Relaxed structures: WTe2 on SnSe

In the stack, the two sheets are strained by up to about 3% to share a cell.

The stack (Se24Sn24Te40W20), relaxed in r2SCAN+rVV10:
108
Lattice="12.3964 0 0 0 17.8272 0 0 0 24.0434" pbc="T T F"
Sn 2.071 2.395 6.981
Sn 6.19 2.391 7.004
Sn 10.332 2.394 7.008
Sn 10.33 6.843 6.982
Sn 2.062 6.86 7
Sn 6.201 6.851 7.009
Sn 2.059 11.307 7.01
Sn 6.208 11.304 7.013
Sn 10.329 11.311 6.967
Sn 2.067 15.757 6.991
Sn 6.197 15.76 7.006
Sn 10.333 15.776 6.997
Se 4.134 4.301 7.192
Se 8.26 4.283 7.225
Se 8.27 8.744 7.184
Se 12.385 8.745 7.236
Se 4.135 13.194 7.219
Se 8.264 13.212 7.209
Se 12.394 13.204 7.244
Se 4.132 17.658 7.157
Se 0.002 4.285 7.25
Se 4.134 8.75 7.256
Se 0.012 17.659 7.259
Se 8.255 17.663 7.254
Se 10.324 11.003 9.647
Se 2.082 2.082 9.666
Se 6.175 2.073 9.705
Se 10.334 2.059 9.705
Se 6.214 6.535 9.71
Se 10.325 6.498 9.674
Se 2.055 6.552 9.69
Se 2.047 10.975 9.708
Se 6.226 10.975 9.717
Se 2.075 15.418 9.685
Se 6.185 15.43 9.71
Se 10.334 15.477 9.682
Sn 4.12 0.142 9.851
Sn 0.014 0.167 9.945
Sn 8.26 0.174 9.947
Sn 0.009 4.618 9.938
Sn 4.124 4.635 9.882
Sn 8.264 4.601 9.921
Sn 4.134 9.089 9.949
Sn 8.288 9.059 9.877
Sn 12.373 9.075 9.924
Sn 4.132 13.51 9.916
Sn 8.279 13.546 9.898
Sn 12.382 13.537 9.931
Te 10.64 0.166 13.447
Te 7.552 1.954 13.444
Te 10.64 3.741 13.442
Te 4.442 7.291 13.447
Te 10.641 7.31 13.444
Te 4.441 10.869 13.447
Te 1.355 12.652 13.445
Te 1.339 16.221 13.447
Te 7.546 16.207 13.445
Te 4.447 0.177 13.48
Te 1.333 1.949 13.454
Te 4.446 3.723 13.468
Te 1.345 5.511 13.455
Te 7.539 5.528 13.462
Te 1.36 9.081 13.45
Te 7.526 9.089 13.475
Te 10.642 10.863 13.452
Te 7.53 12.64 13.464
Te 4.441 14.444 13.466
Te 10.639 14.422 13.45
W 0.304 0.167 15.245
W 6.526 0.169 15.243
W 9.609 1.955 15.236
W 0.302 3.733 15.243
W 6.517 3.731 15.245
W 3.411 5.516 15.246
W 9.611 5.523 15.238
W 0.31 7.302 15.235
W 3.419 9.081 15.242
W 9.607 9.083 15.245
W 0.316 10.867 15.234
W 3.411 12.648 15.245
W 9.604 12.643 15.243
W 0.311 14.431 15.236
W 6.51 14.436 15.248
W 9.604 16.21 15.238
W 3.396 1.955 15.255
W 6.496 7.299 15.253
W 6.491 10.87 15.257
W 3.398 16.218 15.251
Te 4.45 0.172 17.031
Te 10.636 0.168 17.027
Te 1.332 1.952 17.038
Te 7.552 1.952 17.032
Te 4.447 3.734 17.034
Te 10.637 3.737 17.028
Te 1.341 5.518 17.027
Te 7.547 5.518 17.031
Te 4.437 7.298 17.039
Te 10.646 7.302 17.029
Te 1.347 9.084 17.022
Te 7.54 9.084 17.036
Te 4.433 10.866 17.041
Te 10.648 10.865 17.028
Te 1.343 12.649 17.025
Te 7.542 12.65 17.037
Te 4.442 14.434 17.033
Te 10.643 14.428 17.025
Te 1.336 16.212 17.036
Te 7.549 16.213 17.035
